Relaxed structures from a DFT study of the intrinsic stacking fault on (111) in a random zinc-blende Ga0.667In0.333As alloy

They can include metastable forms and reference structures, such as a clean host or a free molecule. Learned potentials proposed many of the starting structures, and made any amorphous part.

The alloy (As72Ga48In24), relaxed in r2SCAN:
144
Lattice="12.3363 -7.1223 0 0 14.2447 0 0 -2.3741 20.1741" pbc="T T T"
In 10.321 -5.885 0.412
In 4.156 -2.387 0.445
Ga 8.249 -2.379 0.442
Ga 12.326 -2.356 0.418
Ga 10.28 1.113 0.437
Ga 2.017 1.211 0.425
Ga 6.15 1.171 0.432
In 8.167 4.708 0.423
Ga 4.083 4.758 0.39
In 2.082 8.283 0.385
Ga 6.177 8.339 0.426
Ga 0.049 11.881 0.357
As 0.097 11.935 2.815
As 8.235 -2.407 2.932
As 6.138 1.031 2.878
As 10.324 1.038 2.883
As 1.893 1.148 2.895
As 0.024 4.786 2.917
As 4.103 4.884 2.867
As 6.182 8.376 2.919
As 10.255 -5.768 3.024
As 8.078 4.793 3.017
As 2.205 8.288 3.002
As 4.132 -2.411 3.068
Ga 2.075 -1.19 3.732
In 4.062 2.386 3.684
Ga 8.188 -4.714 3.803
Ga 12.305 -4.662 3.76
Ga 6.203 -1.268 3.772
Ga 10.282 -1.258 3.775
In 8.221 2.296 3.804
Ga 2.07 5.965 3.755
Ga 6.11 6.046 3.753
In 10.276 5.978 3.785
In 0.041 9.506 3.795
Ga 4.173 9.488 3.843
As 12.221 -4.655 6.215
As 2.027 -1.307 6.185
As 6.311 -1.287 6.25
As 2.07 6.088 6.231
As 6.135 6.081 6.224
As 8.2 -4.762 6.29
As 10.299 -1.207 6.273
As 4.122 2.358 6.278
As 4.139 9.509 6.314
As 8.335 2.249 6.414
As 12.321 2.413 6.422
As 10.123 5.847 6.393
Ga 12.326 0.028 7.044
In 12.285 -7.119 7.102
Ga 6.185 -3.598 7.13
Ga 10.205 -3.553 7.098
Ga 8.167 7.148 7.144
Ga 4.121 7.175 7.108
Ga 2.085 10.656 7.096
In 4.145 -0.096 7.151
Ga 8.27 -0.091 7.158
Ga 10.26 3.536 7.21
In 2.038 3.631 7.157
In 6.223 3.62 7.152
As 0.008 7.126 9.482
As 6.132 -3.613 9.616
As 10.137 -3.624 9.587
As 8.092 -0.109 9.627
As 10.17 3.649 9.649
As 4.246 7.037 9.581
As 8.205 7.113 9.64
As 2.167 10.774 9.554
As 0.006 0.189 9.699
As 4.102 -0.024 9.787
As 2.211 3.52 9.768
As 6.2 3.562 9.77
Ga 8.128 -2.443 10.441
Ga 10.225 -5.943 10.461
Ga 4.155 -2.398 10.503
In 12.316 -2.411 10.454
Ga 2.073 1.196 10.543
Ga 6.143 1.189 10.47
In 10.234 1.171 10.495
Ga 4.199 4.757 10.538
In 2.129 8.308 10.471
Ga 6.189 8.286 10.462
In 0.016 11.947 10.511
Ga 8.192 4.791 10.552
As 10.272 -6.079 12.948
As 8.073 -2.44 12.92
As 6.15 1.333 12.923
As 4.091 -2.529 12.989
As 1.905 1.149 12.991
As 4.223 4.85 13.014
As 6.181 8.264 12.968
As 12.313 -2.22 13.055
As 10.416 1.264 13.126
As 8.265 4.761 13.055
As 2.104 8.292 13.118
As 0.04 11.857 13.138
Ga 6.126 -3.663 13.8
In 10.242 -3.605 13.837
In 4.086 -0.019 13.833
Ga 6.196 3.618 13.826
Ga 8.222 7.125 13.823
Ga 12.296 -7.165 13.901
In 8.21 0.026 13.86
In 2.078 3.603 13.92
Ga 10.323 3.608 13.887
Ga 4.168 7.15 13.899
Ga 0.066 7.17 13.927
Ga 2.053 10.632 13.884
As 6.137 -3.69 16.283
As 6.065 3.512 16.311
As 8.261 7.282 16.305
As 1.96 10.605 16.345
As 10.409 -3.593 16.448
As 0.012 0.022 16.412
As 10.365 3.639 16.352
As 0.118 7.019 16.388
As 4.152 7.101 16.403
As 4.04 0.106 16.455
As 8.081 0.059 16.477
As 2.085 3.557 16.56
Ga 10.32 -5.908 17.233
In 4.074 -2.386 17.242
Ga 4.14 4.748 17.226
In 8.178 4.811 17.172
Ga 2.084 8.276 17.18
Ga 6.193 8.279 17.196
Ga 0.03 11.897 17.188
In 8.212 -2.432 17.274
Ga 2.015 1.21 17.31
Ga 6.062 1.217 17.261
In 10.328 1.177 17.262
Ga 0.052 4.716 17.271
As 2.013 8.35 19.634
As 10.294 -5.804 19.706
As 12.255 -2.434 19.729
As 6.031 1.111 19.73
As 4.245 4.701 19.689
As 6.293 8.269 19.686
As 0.092 11.83 19.661
As 2.014 1.2 19.797
As 8.151 4.803 19.78
As 8.189 -2.387 19.888
As 4.092 -2.271 19.856
As 10.375 1.107 19.882

The alloy (As72Ga48In24), relaxed in r2SCAN:
144
Lattice="12.3363 -7.1223 0 0 14.2447 0 2.056 1.1871 20.1728" pbc="T T T"
In 10.322 -5.891 0.405
Ga 8.249 -2.38 0.433
Ga 12.327 -2.354 0.42
Ga 10.28 1.116 0.437
Ga 2.015 1.211 0.42
Ga 6.147 1.171 0.422
In 8.172 4.7 0.431
Ga 4.081 4.764 0.397
In 2.089 8.292 0.392
Ga 6.176 8.33 0.434
Ga 0.051 11.876 0.358
In 4.148 11.859 0.445
As 12.432 4.801 2.818
As 8.233 -2.409 2.922
As 12.36 -2.339 2.919
As 6.137 1.026 2.868
As 10.321 1.038 2.885
As 1.887 1.146 2.888
As 4.102 4.884 2.874
As 6.181 8.365 2.926
As 8.083 4.787 3.026
As 2.208 8.289 3.009
As 10.25 8.467 3.015
As 4.121 11.83 3.068
In 4.062 2.381 3.669
Ga 2.066 13.059 3.732
Ga 12.296 -4.67 3.751
Ga 6.196 -1.272 3.755
Ga 10.281 -1.259 3.769
In 8.216 2.292 3.813
In 12.377 2.374 3.809
Ga 2.07 5.967 3.762
Ga 6.113 6.036 3.769
In 10.282 5.975 3.795
Ga 8.185 9.532 3.792
Ga 4.177 9.486 3.851
As 12.21 -4.661 6.204
As 6.304 -1.282 6.228
As 2.077 6.096 6.24
As 6.15 6.07 6.244
As 2.019 12.956 6.185
As 10.3 -1.203 6.267
As 4.128 2.362 6.26
As 4.151 9.513 6.323
As 8.2 9.495 6.276
As 8.341 2.255 6.425
As 12.336 2.404 6.439
As 10.141 5.855 6.406
Ga 10.203 -3.547 7.087
In 4.146 -0.087 7.14
Ga 8.26 -0.095 7.135
Ga 12.325 0.013 7.072
In 2.029 3.624 7.113
Ga 4.138 7.175 7.12
Ga 8.183 7.167 7.131
Ga 2.098 10.675 7.084
Ga 6.195 10.663 7.133
Ga 10.279 3.537 7.216
In 6.218 3.602 7.184
In 12.29 7.141 7.152
As 12.333 -0.025 9.519
As 2.189 10.808 9.534
As 10.137 -3.619 9.576
As 8.066 -0.134 9.597
As 4.266 7.033 9.596
As 8.223 7.149 9.619
As 6.149 10.657 9.625
As 2.191 3.497 9.711
As 10.182 3.65 9.653
As 4.1 -0.02 9.775
As 6.181 3.525 9.811
As 12.347 7.333 9.762
In 2.133 8.338 10.394
In 12.32 -2.462 10.483
Ga 8.159 -2.44 10.474
Ga 6.144 1.13 10.527
In 10.182 1.152 10.453
Ga 4.146 4.727 10.509
Ga 8.179 4.821 10.462
In 12.374 4.828 10.521
Ga 6.212 8.317 10.455
Ga 10.225 8.342 10.518
Ga 4.176 11.871 10.516
Ga 2.107 1.209 10.582
As 8.201 4.914 12.915
As 8.238 -2.426 12.977
As 6.158 1.042 13.01
As 3.949 4.728 12.965
As 10.295 8.318 13.034
As 6.268 8.393 12.952
As 2.042 8.457 13.008
As 4.165 11.84 13.015
As 12.325 -2.532 13.1
As 10.128 1.119 13.073
As 2.095 1.181 13.055
As 12.477 4.824 13.147
Ga 4.101 -0.063 13.827
Ga 8.166 -0.118 13.849
In 6.13 3.565 13.821
Ga 8.233 7.186 13.823
Ga 10.254 -3.582 13.864
In 12.33 -0.032 13.884
Ga 2.04 3.503 13.916
In 10.256 3.617 13.885
In 4.135 7.17 13.913
Ga 12.379 7.181 13.854
Ga 2.142 10.723 13.894
Ga 6.213 10.694 13.855
As 10.302 -3.409 16.336
As 4.005 -0.09 16.301
As 8.181 -0.141 16.321
As 8.112 7.081 16.308
As 12.422 7.215 16.326
As 2.086 3.571 16.421
As 6.099 3.67 16.449
As 2.179 10.577 16.363
As 6.196 10.657 16.372
As 12.479 -0.025 16.485
As 10.135 3.64 16.498
As 4.14 7.118 16.554
Ga 8.229 -2.419 17.213
Ga 12.383 -2.354 17.231
Ga 2.09 1.203 17.183
In 6.106 1.173 17.231
In 12.397 4.752 17.245
Ga 6.189 8.314 17.221
In 10.232 8.362 17.179
Ga 4.137 11.835 17.16
In 10.266 1.137 17.27
Ga 4.08 4.772 17.314
Ga 8.111 4.789 17.267
Ga 2.121 8.286 17.285
As 4.07 11.913 19.617
As 8.34 -2.423 19.698
As 12.354 -2.246 19.704
As 2.151 1.138 19.655
As 14.32 1.136 19.74
As 8.084 4.678 19.736
As 6.3 8.265 19.686
As 6.142 1.291 19.846
As 4.073 4.766 19.798
As 10.207 8.355 19.785
As 10.246 1.177 19.884
As 12.436 4.669 19.87

The alloy (As72Ga48In24), relaxed in r2SCAN:
144
Lattice="12.3363 -7.1223 0 0 14.2447 0 -2.056 1.1871 20.1735" pbc="T T T"
In 10.322 -5.883 0.412
In 4.149 -2.391 0.436
Ga 8.251 -2.374 0.439
Ga 10.274 1.12 0.437
Ga 2.015 1.207 0.423
Ga 6.146 1.168 0.427
In 8.17 4.709 0.432
Ga -0.011 4.77 0.42
Ga 4.083 4.755 0.395
In 2.081 8.288 0.384
Ga 6.183 8.333 0.43
Ga 0.044 11.878 0.358
As 0.096 11.926 2.816
As 8.239 -2.409 2.928
As 6.136 1.024 2.874
As 10.323 1.04 2.883
As 1.896 1.144 2.892
As 0.027 4.784 2.92
As 4.107 4.879 2.872
As 6.186 8.365 2.922
As 10.257 -5.769 3.021
As 8.086 4.788 3.026
As 2.211 8.283 3.003
As 4.129 11.83 3.061
Ga 2.069 -1.192 3.727
In 4.065 2.383 3.687
Ga 8.186 -4.716 3.797
Ga 6.202 -1.274 3.762
Ga 10.284 -1.254 3.772
In 8.217 2.29 3.809
Ga -0.028 2.454 3.755
Ga 2.074 5.961 3.76
Ga 6.116 6.037 3.767
In 10.282 5.983 3.788
In 0.046 9.497 3.798
Ga 4.178 9.488 3.84
As 6.307 -1.288 6.239
As -0.117 2.462 6.208
As 2.075 6.087 6.238
As 6.142 6.074 6.242
As 2.014 12.947 6.18
As 10.299 -1.2 6.27
As 4.121 2.372 6.283
As 4.143 9.518 6.31
As 8.193 9.486 6.281
As 8.333 2.25 6.42
As 10.128 5.864 6.396
As -0.008 9.53 6.425
Ga 10.202 -3.552 7.063
In 4.141 -0.091 7.124
Ga -0.004 7.142 7.059
Ga 4.129 7.186 7.104
Ga 2.09 10.666 7.086
Ga 6.187 10.652 7.139
In -0.05 14.257 7.141
Ga 8.261 -0.096 7.155
Ga 10.268 3.546 7.184
In 2.025 3.626 7.164
In 6.226 3.611 7.19
Ga 8.17 7.159 7.153
As 10.138 -3.631 9.539
As 0.019 7.11 9.504
As 2.181 10.789 9.542
As 8.077 -0.131 9.626
As 10.182 3.661 9.612
As 4.259 7.051 9.571
As 6.141 10.637 9.634
As 0.007 0.189 9.749
As 8.214 7.133 9.655
As 4.098 -0.03 9.752
As 2.19 3.501 9.776
As 6.205 3.541 9.817
Ga 8.164 -2.467 10.45
In 10.215 1.18 10.421
Ga 10.228 -5.906 10.491
Ga 4.164 -2.381 10.505
Ga 6.124 1.144 10.504
In -0.052 4.683 10.467
Ga 4.176 4.764 10.491
Ga 8.217 4.803 10.528
In 2.141 8.331 10.45
Ga 6.195 8.298 10.495
In 0.025 11.928 10.52
Ga 2.101 1.173 10.579
As 8.22 -2.533 12.939
As 4.074 4.921 12.935
As 10.298 -5.933 12.993
As 2.044 1.048 13.046
As 6.035 1.124 12.971
As 10.28 1.329 13.03
As 8.364 4.841 13.011
As 6.194 8.308 13.015
As 4.129 11.812 12.999
As -0.185 4.714 13.075
As 2.161 8.4 13.088
As 0.06 11.85 13.15
Ga 4.081 -0.108 13.827
In 8.213 -0.055 13.832
In 6.163 3.62 13.828
Ga 8.271 7.173 13.819
Ga 6.174 10.668 13.815
Ga -0.033 14.212 13.846
Ga 10.216 -3.631 13.908
In 2.02 3.562 13.858
Ga 10.333 3.61 13.887
Ga 4.144 7.184 13.859
Ga 2.117 10.705 13.935
In 0.013 7.165 13.971
As 6.206 -3.408 16.301
As 4.082 -0.131 16.304
As 4.016 7.079 16.336
As 8.315 7.198 16.298
As -0.116 14.179 16.317
As 10.283 -3.558 16.417
As 8.36 -0.041 16.445
As 10.381 3.458 16.358
As 2.092 10.669 16.429
As 6.031 3.631 16.452
As 1.99 3.677 16.476
As 0.023 7.123 16.597
Ga 10.297 -5.918 17.19
Ga 8.262 -2.354 17.234
In 2.004 1.175 17.232
In 8.27 4.749 17.248
Ga 2.086 8.313 17.243
In 6.142 8.368 17.169
Ga 0.007 11.847 17.159
Ga 4.141 11.837 17.208
In 6.165 1.139 17.26
Ga 10.322 1.164 17.277
Ga -0.048 4.765 17.316
Ga 4.018 4.781 17.271
As -0.052 11.914 19.618
As 4.24 -2.419 19.695
As 8.238 -2.24 19.705
As -1.97 1.141 19.661
As 10.194 1.136 19.734
As 3.979 4.673 19.738
As 2.19 8.262 19.701
As 2.03 1.287 19.847
As -0.046 4.76 19.801
As 6.102 8.361 19.777
As 6.132 1.18 19.878
As 8.315 4.673 19.871

The alloy (As72Ga48In24), relaxed in r2SCAN:
144
Lattice="12.3363 -7.1223 0 0 14.2447 0 2.056 1.1871 20.1738" pbc="T T T"
In 10.308 -5.883 0.431
Ga 8.241 -2.378 0.435
Ga 12.342 -2.348 0.419
Ga 10.294 1.123 0.437
Ga 2.017 1.218 0.424
Ga 6.155 1.172 0.426
In 8.162 4.707 0.417
Ga 4.098 4.765 0.396
Ga 12.37 4.754 0.362
In 2.08 8.29 0.383
Ga 6.153 8.322 0.436
In 4.129 11.856 0.462
As 12.426 4.803 2.822
As 8.23 -2.405 2.926
As 12.368 -2.336 2.917
As 6.142 1.03 2.873
As 10.334 1.041 2.883
As 1.89 1.153 2.895
As 4.114 4.884 2.872
As 6.174 8.362 2.929
As 8.082 4.788 3.014
As 2.207 8.286 3.003
As 10.251 8.476 3.038
As 4.119 11.835 3.082
In 4.067 2.384 3.677
Ga 2.06 13.061 3.736
Ga 12.304 -4.662 3.765
Ga 6.197 -1.267 3.767
Ga 10.284 -1.258 3.765
In 8.226 2.293 3.802
In 12.383 2.377 3.814
Ga 2.077 5.962 3.755
Ga 6.118 6.035 3.774
In 10.275 5.977 3.793
Ga 4.17 9.487 3.849
Ga 8.177 9.534 3.797
As 12.218 -4.656 6.221
As 6.303 -1.284 6.244
As 2.077 6.085 6.23
As 6.143 6.068 6.247
As 2.007 12.953 6.19
As 10.301 -1.208 6.264
As 4.126 2.36 6.271
As 4.134 9.515 6.318
As 8.187 9.493 6.282
As 8.343 2.249 6.412
As 12.326 2.406 6.442
As 10.119 5.856 6.402
Ga 10.198 -3.552 7.085
In 4.137 -0.092 7.144
Ga 8.269 -0.095 7.141
Ga 12.333 0.011 7.053
In 12.271 7.135 7.143
Ga 4.128 7.178 7.105
Ga 8.168 7.168 7.147
Ga 2.084 10.674 7.097
Ga 6.177 10.655 7.136
Ga 10.265 3.542 7.212
In 2.041 3.626 7.153
In 6.228 3.597 7.177
As 12.357 -0.027 9.495
As 10.132 -3.622 9.573
As 8.098 -0.122 9.608
As 10.172 3.66 9.648
As 4.255 7.042 9.573
As 8.208 7.154 9.643
As 6.125 10.645 9.627
As 2.171 10.804 9.554
As 12.326 7.319 9.749
As 4.098 -0.024 9.779
As 2.224 3.505 9.762
As 6.214 3.519 9.802
Ga 8.136 -2.444 10.436
In 10.234 1.168 10.442
In 2.135 8.333 10.421
In 12.319 -2.458 10.452
Ga 6.152 1.125 10.503
Ga 4.214 4.75 10.497
Ga 8.184 4.83 10.497
In 12.35 4.821 10.538
Ga 6.18 8.304 10.474
Ga 10.218 8.34 10.52
Ga 4.159 11.869 10.522
Ga 2.082 1.188 10.559
As 8.106 -2.467 12.907
As 4.26 4.832 12.94
As 6.205 1.02 12.958
As 1.954 1.109 13.005
As 10.443 1.22 13.048
As 8.237 4.917 12.957
As 6.132 8.329 12.976
As 10.239 8.331 13.026
As 2.091 8.443 13.043
As 4.084 11.843 13.011
As 12.358 -2.518 13.051
As 12.328 4.779 13.166
Ga 6.141 -1.291 13.818
In 4.112 2.365 13.824
In 8.256 2.431 13.807
Ga 6.206 6.012 13.848
Ga 8.161 9.481 13.787
Ga 12.313 -4.813 13.87
In 10.235 -1.261 13.874
Ga 12.411 2.42 13.882
In 2.1 5.96 13.893
Ga 10.261 5.982 13.858
Ga 4.134 9.52 13.878
Ga 2.071 13.046 13.856
As 6.197 -1.298 16.321
As 12.475 2.283 16.33
As 10.168 5.872 16.333
As 8.085 9.536 16.269
As 2.198 13.148 16.324
As 12.434 -4.71 16.359
As 4.024 2.498 16.447
As 8.216 2.483 16.416
As 6.122 5.96 16.361
As 4.114 9.479 16.384
As 10.261 -1.354 16.484
As 2.073 5.94 16.516
Ga 8.196 -2.45 17.231
Ga 2.088 1.219 17.208
In 12.396 4.747 17.212
Ga 8.133 4.782 17.225
Ga 2.108 8.283 17.236
Ga 6.158 8.308 17.175
In 10.233 8.35 17.174
Ga 4.142 11.852 17.151
Ga 12.373 -2.381 17.256
In 6.121 1.175 17.251
In 10.306 1.152 17.272
Ga 4.108 4.804 17.299
As 4.053 11.916 19.621
As 8.317 -2.431 19.72
As 12.358 -2.238 19.731
As 2.135 1.146 19.685
As 14.317 1.132 19.713
As 8.086 4.667 19.711
As 6.282 8.256 19.661
As 4.096 4.778 19.798
As 10.195 8.368 19.789
As 10.262 1.186 19.892
As 6.145 1.288 19.87
As 12.422 4.671 19.851

The alloy (As72Ga48In24), relaxed in r2SCAN:
144
Lattice="12.3363 -7.1223 0 0 14.2447 0 -2.056 1.1871 20.1745" pbc="T T T"
In 10.309 -5.874 0.416
In 4.139 -2.38 0.435
Ga 8.24 -2.38 0.448
Ga 10.286 1.115 0.427
Ga 2.01 1.212 0.434
Ga 6.156 1.16 0.427
In 8.169 4.712 0.443
Ga -0.007 4.76 0.418
Ga 4.095 4.756 0.384
In 2.078 8.302 0.401
Ga 6.172 8.336 0.432
Ga 0.034 11.892 0.362
As 0.09 11.933 2.821
As 8.229 -2.407 2.933
As 6.14 1.022 2.874
As 10.325 1.039 2.876
As 1.891 1.149 2.901
As 0.027 4.78 2.917
As 4.11 4.881 2.863
As 6.18 8.367 2.926
As 10.252 -5.765 3.027
As 8.081 4.791 3.035
As 2.203 8.289 3.016
As 4.123 11.834 3.062
Ga 2.067 -1.188 3.733
In 4.068 2.384 3.678
Ga 8.181 -4.713 3.801
Ga 6.195 -1.272 3.771
Ga 10.284 -1.258 3.762
In 8.221 2.29 3.804
Ga -0.033 2.457 3.767
Ga 2.077 5.959 3.753
Ga 6.11 6.039 3.773
In 10.277 5.986 3.798
In 0.037 9.504 3.806
Ga 4.174 9.491 3.845
As 6.305 -1.285 6.247
As -0.116 2.463 6.222
As 2.085 6.08 6.231
As 6.14 6.071 6.249
As 2.017 12.95 6.186
As 10.305 -1.208 6.257
As 4.135 2.365 6.272
As 4.141 9.517 6.316
As 8.193 9.49 6.285
As 8.343 2.247 6.413
As 10.125 5.86 6.406
As -0.01 9.53 6.434
Ga 0.001 7.133 7.038
Ga 10.201 -3.55 7.08
In 4.139 -0.086 7.143
Ga 8.273 -0.099 7.14
Ga 4.129 7.185 7.115
Ga 8.165 7.164 7.15
Ga 2.087 10.669 7.089
Ga 6.183 10.654 7.141
In -0.054 14.254 7.143
Ga 10.265 3.544 7.206
In 2.042 3.62 7.157
In 6.235 3.602 7.187
As 0.018 7.091 9.476
As 2.169 10.797 9.544
As 10.127 -3.62 9.563
As 8.097 -0.126 9.606
As 10.164 3.66 9.641
As 4.246 7.054 9.59
As 8.197 7.146 9.647
As 6.126 10.647 9.634
As 4.09 -0.013 9.777
As -0.011 0.188 9.75
As 2.211 3.494 9.768
As 6.211 3.527 9.814
Ga 8.139 -2.445 10.448
In 10.239 1.167 10.422
In -0.026 4.667 10.447
In 2.112 8.334 10.434
Ga 4.153 -2.365 10.502
Ga 6.154 1.127 10.496
Ga 4.197 4.753 10.489
Ga 8.188 4.826 10.525
Ga 6.183 8.311 10.496
Ga 10.211 8.338 10.488
In 0.012 11.93 10.525
Ga 2.071 1.179 10.589
As 8.12 -2.466 12.926
As 6.216 1.013 12.946
As 4.239 4.835 12.926
As 1.94 1.096 13.047
As 10.464 1.217 13.022
As 0.008 4.612 13.045
As 8.257 4.909 12.995
As 6.147 8.343 13.006
As 10.235 8.332 12.977
As 4.076 11.855 12.98
As 2.055 8.444 13.06
As -0.009 11.88 13.149
Ga 6.133 -1.3 13.799
Ga -0.064 2.318 13.85
In 4.124 2.361 13.794
In 8.281 2.397 13.81
Ga 6.194 5.998 13.823
Ga 10.304 6.011 13.842
Ga 4.109 9.538 13.823
Ga 8.206 9.485 13.825
In 10.241 -1.237 13.9
In 2.081 5.958 13.907
Ga 0.044 9.547 13.948
Ga 2.056 13.01 13.878
As 8.326 -4.686 16.324
As 6.167 -1.35 16.294
As -0.094 2.472 16.332
As 6.067 5.872 16.306
As 10.398 6.036 16.316
As 3.989 9.533 16.296
As 8.361 2.291 16.42
As 4.123 2.481 16.406
As -0.001 9.478 16.434
As 2.101 12.953 16.362
As 10.283 -1.182 16.521
As 2.009 5.949 16.533
Ga 10.314 -5.892 17.179
Ga 8.237 -2.365 17.222
In 2.007 1.196 17.231
In 8.274 4.764 17.241
Ga 2.051 8.325 17.229
In 6.146 8.347 17.166
Ga 4.131 11.81 17.196
Ga 0.021 11.866 17.155
In 6.188 1.112 17.254
Ga 10.332 1.154 17.271
Ga -0.034 4.759 17.299
Ga 4.054 4.769 17.257
As -0.065 11.925 19.625
As 4.227 -2.42 19.694
As 8.225 -2.231 19.705
As 10.213 1.124 19.739
As -1.976 1.157 19.664
As 3.995 4.659 19.735
As 2.176 8.271 19.7
As -0.032 4.757 19.798
As 6.091 8.362 19.783
As 6.143 1.167 19.879
As 2.025 1.303 19.854
As 8.311 4.676 19.873

The alloy (As72Ga48In24), relaxed in r2SCAN:
144
Lattice="12.3363 -7.1223 0 0 14.2447 0 0 -2.3741 20.1715" pbc="T T T"
In 10.319 -5.86 0.41
In 4.153 -2.373 0.445
Ga 8.243 -2.378 0.432
Ga 12.328 -2.369 0.428
Ga 6.149 1.15 0.445
Ga 10.284 1.098 0.427
Ga 2.016 1.218 0.416
Ga 4.089 4.742 0.385
In 8.157 4.701 0.42
In 2.078 8.284 0.388
Ga 0.041 11.895 0.384
Ga 6.173 8.34 0.452
As 0.091 11.934 2.837
As 8.234 -2.409 2.924
As 6.14 1.018 2.885
As 10.326 1.029 2.877
As 1.895 1.15 2.89
As 0.027 4.775 2.921
As 4.106 4.875 2.865
As 6.178 8.37 2.938
As 10.254 -5.762 3.023
As 8.074 4.786 3.018
As 2.201 8.285 3.007
As 4.129 -2.409 3.07
Ga 2.071 -1.183 3.734
In 4.068 2.381 3.683
Ga 8.184 -4.71 3.803
Ga 12.306 -4.669 3.766
Ga 6.203 -1.275 3.775
Ga 10.284 -1.262 3.769
In 8.224 2.289 3.802
Ga 2.073 5.96 3.753
Ga 6.11 6.036 3.768
In 10.267 5.985 3.787
In 0.038 9.498 3.808
Ga 4.168 9.49 3.848
As 12.219 -4.654 6.22
As 2.016 -1.291 6.186
As 6.309 -1.282 6.25
As 2.077 6.087 6.23
As 6.14 6.077 6.243
As 8.192 -4.75 6.289
As 10.305 -1.206 6.266
As 4.136 2.364 6.275
As 4.138 9.518 6.319
As 8.342 2.248 6.413
As 12.325 2.409 6.439
As 10.121 5.861 6.396
In 12.278 -7.109 7.131
Ga 6.18 -3.585 7.141
Ga 10.2 -3.548 7.088
In 4.14 -0.091 7.143
Ga 12.333 0.015 7.058
In 2.044 3.625 7.144
Ga 4.124 7.18 7.111
Ga 8.168 7.164 7.148
Ga 2.087 10.672 7.094
Ga 8.276 -0.097 7.151
Ga 10.262 3.545 7.204
In 6.236 3.61 7.178
As 0.013 7.091 9.501
As 6.121 -3.594 9.633
As 10.128 -3.62 9.574
As 8.1 -0.127 9.618
As 10.166 3.658 9.64
As 4.247 7.04 9.582
As 8.206 7.143 9.645
As 2.172 10.793 9.551
As 12.331 -6.927 9.736
As 2.222 3.498 9.75
As 4.095 -0.026 9.776
As 6.219 3.535 9.803
In 12.323 -2.467 10.449
In 2.124 8.328 10.438
Ga 10.22 -5.908 10.493
Ga 8.134 -2.45 10.463
Ga 4.148 -2.374 10.532
Ga 6.149 1.14 10.472
In 10.232 1.175 10.454
Ga 4.203 4.742 10.501
Ga 8.196 4.826 10.533
Ga 6.182 8.309 10.459
In 0.012 11.941 10.506
Ga 2.083 1.188 10.559
As 8.102 -2.476 12.945
As 6.199 1.042 12.912
As 4.244 4.816 12.945
As 6.14 8.341 12.949
As 10.247 -5.912 12.987
As 4.067 -2.391 13.026
As 1.953 1.117 13.008
As 0.03 4.594 13.047
As 8.258 4.913 13.008
As 10.442 1.242 13.062
As 12.324 4.784 13.124
As 2.076 8.443 13.064
Ga 8.184 -4.801 13.801
Ga 6.125 -1.247 13.78
Ga 6.191 6.025 13.795
Ga 12.3 -4.824 13.868
Ga 2.032 -1.187 13.861
In 10.253 -1.25 13.853
In 4.117 2.345 13.854
In 8.235 2.404 13.852
In 2.092 5.955 13.918
Ga 10.305 6.015 13.865
Ga 4.14 9.513 13.857
Ga 0.068 9.578 13.9
As 8.213 -4.905 16.291
As 1.984 -1.075 16.338
As 6.172 -1.089 16.253
As 6.033 5.981 16.273
As 4.148 9.394 16.347
As 0.008 2.367 16.366
As 10.378 6.004 16.353
As 0.128 9.584 16.361
As 10.401 -1.284 16.452
As 8.108 2.31 16.472
As 4.065 2.394 16.495
As 2.054 5.914 16.548
Ga 10.309 -5.906 17.188
In 4.09 -2.36 17.206
In 8.204 -2.443 17.237
Ga 6.075 1.165 17.245
Ga 4.121 4.756 17.244
In 8.182 4.818 17.197
Ga 2.086 8.312 17.2
Ga 6.177 8.253 17.187
Ga 0.047 11.922 17.178
Ga 2.014 1.218 17.262
In 10.343 1.186 17.284
Ga 0.039 4.672 17.256
As 10.291 -5.78 19.679
As 12.263 -2.46 19.727
As 6.033 1.069 19.726
As 4.249 4.697 19.711
As 6.283 8.26 19.688
As 2.002 8.365 19.66
As 0.085 11.84 19.664
As 4.088 -2.26 19.833
As 2.014 1.205 19.77
As 8.149 4.811 19.808
As 8.184 -2.389 19.865
As 10.379 1.105 19.907
